Relaxed structures: R-3 CaSnO3(01-12) on I4/mmm Cs2HgO2(101)

3 cells of CaSnO3(01-12) on 3 of Cs2HgO2(101), with [2-201] along [1-1-1]; the film is strained by +4.4% and −3.8% in the plane and −0.5% along its normal. The learned potential PET-MAD placed the film on the substrate, for up to three pairs of terminations. DFT then relaxed up to 6 Å on each side of the interface, with the rest of the substrate held and the rest of the film rigid, and the same atoms of each slab alone.

The interface (30 Ca, 30 Cs, 15 Hg, 120 O and 30 Sn atoms), relaxed in r2SCAN+rVV10:
225
Lattice="2.1788 7.6083 0 -13.0731 0 0 0 0 53.76" pbc="T T F"
Cs -8.715 0.507 6.771
Cs -4.357 0.507 6.771
Cs 0.001 0.507 6.771
O -8.711 3.069 7.809
O -4.353 3.069 7.809
O 0.005 3.069 7.809
Hg -8.716 5 8.078
Hg -4.358 5 8.078
Hg -0.001 5 8.078
O -8.722 6.955 8.423
O -4.364 6.955 8.423
O -0.006 6.955 8.423
Cs -10.898 2.128 9.59
Cs -6.541 2.128 9.59
Cs -2.183 2.128 9.59
Cs -10.896 6.685 10.884
Cs -6.538 6.685 10.884
Cs -2.181 6.685 10.884
O -8.715 1.843 11.779
O -4.358 1.843 11.779
O 0 1.843 11.779
Hg -8.715 3.744 12.347
Hg -4.358 3.744 12.347
Hg 0 3.744 12.347
O -8.715 5.644 12.915
O -4.358 5.644 12.915
O 0 5.644 12.915
Cs -10.894 0.823 13.748
Cs -6.536 0.823 13.748
Cs -2.179 0.823 13.748
Cs -10.894 5.416 15.121
Cs -6.536 5.416 15.121
Cs -2.179 5.416 15.121
O -8.715 0.596 15.954
O -4.358 0.596 15.954
O 0 0.596 15.954
Hg -8.715 2.496 16.522
Hg -4.358 2.496 16.522
Hg 0 2.496 16.522
O -8.715 4.396 17.09
O -4.358 4.396 17.09
O 0 4.396 17.09
Cs -8.715 7.184 17.924
Cs -4.358 7.184 17.924
Cs 0 7.184 17.924
Cs -10.894 4.168 19.296
Cs -6.536 4.168 19.296
Cs -2.179 4.168 19.296
O -10.894 6.956 20.13
O -6.536 6.956 20.13
O -2.179 6.956 20.13
Hg -8.715 1.248 20.698
Hg -4.358 1.248 20.698
Hg 0 1.248 20.698
O -8.652 3.155 21.249
O -0.009 3.122 21.302
O -4.349 3.09 21.379
Cs -4.411 5.903 22.074
Cs 0.002 5.998 22.187
Cs -8.787 6.173 22.214
Cs -10.808 2.87 23.22
Cs -6.644 2.403 23.408
Cs -2.034 2.547 23.509
O -8.893 0.783 23.805
O -2.341 5.288 24.099
O -10.958 6.856 24.255
Hg -6.768 6.908 25.102
Hg -2.407 6.989 25.097
Hg -12.495 0.741 25.381
Cs -4.354 3.854 25.959
O -4.44 1.032 26.121
Cs 0.452 5.281 26.065
O -11.893 2.447 26.206
O -6.881 5.283 26.215
Cs -8.917 3.292 26.279
O -2.287 2.365 28.179
O -10.365 4.8 28.18
O -5.095 7.352 28.248
Ca -3.732 0.63 28.295
Ca -11.71 2.901 28.447
Ca -6.563 5.659 28.435
O -9.61 1.719 28.637
O 0.529 6.865 28.562
O -4.533 4.358 28.679
Sn -7.599 1.488 29.027
Sn -2.525 4.093 29.027
Sn -10.55 6.592 28.964
O -7.267 3.459 29.29
O -2.137 6.046 29.273
O -12.354 0.901 29.416
O -5.551 1.435 29.638
O -0.474 3.974 29.582
O -8.506 6.457 29.576
Sn -10.37 0.734 30.336
Sn -5.294 3.328 30.333
Sn -0.211 5.882 30.286
Ca -1.213 1.735 30.393
Ca -9.184 4.253 30.385
Ca -4.053 6.778 30.383
O -11.242 5.86 30.73
O -8.322 0.742 30.775
O -3.232 3.342 30.776
O -2.808 0.207 30.899
O -10.788 2.702 30.901
O -5.733 5.273 30.909
O -11.067 0.402 32.24
O -6.003 2.961 32.229
O -0.918 5.501 32.197
O -0.427 2.349 32.515
O -8.425 4.881 32.511
O -3.333 7.423 32.519
Ca -10.421 6.399 32.748
Ca -7.503 1.328 32.765
Sn -11.432 2.392 32.813
Ca -2.415 3.879 32.777
Sn -6.357 4.937 32.819
Sn -1.265 7.47 32.81
O -3.1 1.725 33.521
O -11.089 4.261 33.521
O -6.005 6.797 33.521
O -9.422 2.189 33.654
O -4.338 4.726 33.654
O 0.746 7.262 33.654
Sn -1.095 1.533 34.358
Sn -9.085 4.069 34.358
Sn -4 6.606 34.358
Ca -10.071 0.066 34.48
Ca -4.987 2.603 34.48
Ca 0.097 5.139 34.48
O -12.098 1.559 34.651
O -7.014 4.095 34.651
O -1.93 6.631 34.651
O -6.544 0.99 34.912
O -1.46 3.526 34.912
O -9.45 6.062 34.912
O -1.754 1.256 36.286
O -9.743 3.792 36.286
O -4.659 6.329 36.286
O -9.275 0.687 36.549
O -4.191 3.223 36.549
O 0.893 5.759 36.549
Ca -11.301 2.18 36.718
Ca -6.217 4.716 36.718
Ca -1.133 7.252 36.718
Sn -7.203 0.714 36.842
Sn -2.119 3.25 36.842
Sn -10.108 5.786 36.842
O -11.95 0.057 37.544
O -6.866 2.594 37.544
O -1.782 5.13 37.544
O -5.198 0.522 37.678
O -0.114 3.058 37.678
O -8.103 5.594 37.678
Sn -4.861 2.402 38.381
Sn 0.223 4.938 38.381
Sn -7.766 7.474 38.381
Ca -0.764 0.935 38.503
Ca -8.753 3.471 38.503
Ca -3.669 6.007 38.503
O -2.79 2.428 38.674
O -10.78 4.964 38.674
O -5.696 7.5 38.674
O -10.31 1.859 38.935
O -5.226 4.395 38.935
O -0.142 6.931 38.935
O -5.52 2.125 40.309
O -0.436 4.661 40.309
O -8.425 7.197 40.309
O 0.032 1.556 40.572
O -7.957 4.092 40.572
O -2.873 6.628 40.572
Ca -7.077 0.513 40.741
Ca -1.993 3.049 40.741
Ca -9.982 5.585 40.741
Sn -10.969 1.582 40.865
Sn -5.885 4.118 40.865
Sn -0.801 6.654 40.865
O -2.642 0.926 41.567
O -10.632 3.462 41.567
O -5.548 5.998 41.567
O -8.964 1.391 41.701
O -3.88 3.927 41.701
O 1.204 6.463 41.701
Sn -0.63 0.72 42.41
Sn -8.619 3.256 42.41
Sn -3.535 5.792 42.41
Ca -4.55 1.79 42.473
Ca 0.534 4.326 42.473
Ca -7.455 6.862 42.473
O -11.635 0.759 42.7
O -6.551 3.295 42.7
O -1.467 5.832 42.7
O -6.068 0.165 42.983
O -0.984 2.701 42.983
O -8.973 5.237 42.983
O -1.25 0.404 44.336
O -9.239 2.941 44.336
O -4.155 5.477 44.336
O -3.727 2.36 44.467
O 1.357 4.896 44.467
O -6.632 7.432 44.467
Ca -10.894 1.383 44.823
Ca -5.81 3.919 44.823
Ca -0.726 6.455 44.823
Sn -1.684 2.39 44.897
Sn -9.673 4.927 44.897
Sn -4.589 7.463 44.897
O -6.487 1.741 45.613
O -1.403 4.277 45.613
O -9.392 6.813 45.613
O 0.281 2.219 45.871
O -7.708 4.755 45.871
O -2.624 7.292 45.871
Sn -4.395 1.62 46.267
Sn 0.689 4.156 46.267
Sn -7.3 6.692 46.267
Ca -0.455 0.06 46.623
O -2.392 1.402 46.605
Ca -8.444 2.596 46.623
O -10.381 3.938 46.605
Ca -3.36 5.132 46.623
O -5.297 6.474 46.605
O -9.807 0.878 46.955
O -4.723 3.414 46.955
O 0.361 5.95 46.955

The strained slab of R-3 CaSnO3(01-12) alone (30 Ca, 90 O and 30 Sn atoms), relaxed in r2SCAN+rVV10:
150
Lattice="2.1788 7.6083 0 -13.0731 0 0 0 0 32" pbc="T T F"
O -2.266 2.244 6.666
O -10.255 4.78 6.666
O -5.171 7.316 6.666
Ca -3.623 0.525 7
O -9.667 1.723 7.011
Ca -11.611 3.061 7
O -4.583 4.259 7.011
Ca -6.528 5.597 7
O 0.501 6.796 7.011
Sn -7.669 1.498 7.356
Sn -2.585 4.034 7.356
Sn -10.574 6.57 7.356
O -12.348 0.898 7.736
O -7.264 3.434 7.736
O -2.18 5.971 7.736
O -5.58 1.383 8
O -0.495 3.919 8
O -8.485 6.455 8
Sn -10.384 0.735 8.711
Sn -5.3 3.271 8.711
Sn -0.216 5.808 8.711
Ca -1.168 1.732 8.795
Ca -9.157 4.268 8.796
Ca -4.073 6.804 8.796
O -8.34 0.776 9.151
O -3.256 3.313 9.151
O -11.245 5.848 9.151
O -2.831 0.184 9.276
O -10.82 2.72 9.276
O -5.736 5.256 9.276
O -11.083 0.423 10.619
O -5.999 2.959 10.619
O -0.915 5.495 10.619
O -0.427 2.358 10.913
O -8.416 4.894 10.913
O -3.332 7.43 10.913
Ca -7.51 1.333 11.147
Ca -2.426 3.869 11.147
Ca -10.415 6.405 11.147
Sn -11.434 2.4 11.206
Sn -6.35 4.936 11.206
Sn -1.266 7.473 11.206
O -3.1 1.729 11.91
O -11.089 4.265 11.91
O -6.005 6.801 11.91
O -9.422 2.194 12.044
O -4.338 4.73 12.044
O 0.746 7.266 12.044
Sn -1.096 1.538 12.747
Sn -9.085 4.074 12.747
Sn -4.001 6.61 12.747
Ca -10.071 0.071 12.87
Ca -4.987 2.607 12.87
Ca 0.097 5.143 12.87
O -12.098 1.563 13.041
O -7.014 4.099 13.041
O -1.93 6.635 13.041
O -6.545 0.995 13.302
O -1.461 3.531 13.302
O -9.45 6.067 13.302
O -1.754 1.261 14.676
O -9.744 3.797 14.676
O -4.66 6.333 14.676
O -9.276 0.691 14.938
O -4.192 3.227 14.938
O 0.892 5.763 14.938
Ca -11.301 2.184 15.108
Ca -6.217 4.72 15.108
Ca -1.133 7.256 15.108
Sn -7.204 0.718 15.232
Sn -2.12 3.254 15.232
Sn -10.109 5.79 15.232
O -11.95 0.062 15.934
O -6.866 2.598 15.934
O -1.782 5.134 15.934
O -5.199 0.527 16.067
O -0.115 3.063 16.067
O -8.104 5.599 16.067
Sn -4.862 2.406 16.77
Sn 0.222 4.943 16.77
Sn -7.767 7.479 16.77
Ca -0.764 0.94 16.893
Ca -8.753 3.476 16.893
Ca -3.669 6.012 16.893
O -2.791 2.432 17.064
O -10.78 4.968 17.064
O -5.696 7.504 17.064
O -10.311 1.863 17.325
O -5.227 4.399 17.325
O -0.143 6.936 17.325
O -5.52 2.129 18.699
O -0.436 4.665 18.699
O -8.425 7.202 18.699
O 0.032 1.56 18.962
O -7.957 4.096 18.962
O -2.873 6.632 18.962
Ca -7.078 0.517 19.131
Ca -1.994 3.053 19.131
Ca -9.983 5.589 19.131
Sn -10.969 1.587 19.255
Sn -5.885 4.123 19.255
Sn -0.801 6.659 19.255
O -2.643 0.93 19.957
O -10.632 3.467 19.957
O -5.548 6.003 19.957
O -8.964 1.395 20.09
O -3.881 3.931 20.09
O 1.204 6.468 20.09
Sn -0.63 0.724 20.799
Sn -8.619 3.26 20.799
Sn -3.535 5.796 20.799
Ca -4.55 1.794 20.863
Ca 0.534 4.33 20.863
Ca -7.456 6.866 20.863
O -11.635 0.764 21.09
O -6.551 3.3 21.09
O -1.467 5.836 21.09
O -6.069 0.17 21.373
O -0.985 2.705 21.373
O -8.974 5.242 21.373
O -1.25 0.409 22.725
O -9.239 2.945 22.725
O -4.155 5.481 22.725
O -3.727 2.364 22.857
O 1.357 4.9 22.857
O -6.632 7.436 22.857
Ca -10.894 1.387 23.212
Ca -5.81 3.923 23.212
Ca -0.726 6.459 23.212
Sn -1.684 2.395 23.287
Sn -9.673 4.931 23.287
Sn -4.589 7.467 23.287
O -6.487 1.745 24.002
O -1.403 4.281 24.002
O -9.392 6.817 24.002
O 0.281 2.224 24.261
O -7.708 4.76 24.261
O -2.624 7.296 24.261
Sn -4.395 1.625 24.657
Sn 0.689 4.161 24.657
Sn -7.3 6.697 24.657
Ca -0.455 0.064 25.013
O -2.392 1.407 24.995
Ca -8.445 2.6 25.013
O -10.381 3.943 24.995
Ca -3.361 5.136 25.013
O -5.297 6.479 24.995
O -9.807 0.882 25.345
O -4.723 3.418 25.345
O 0.361 5.955 25.345
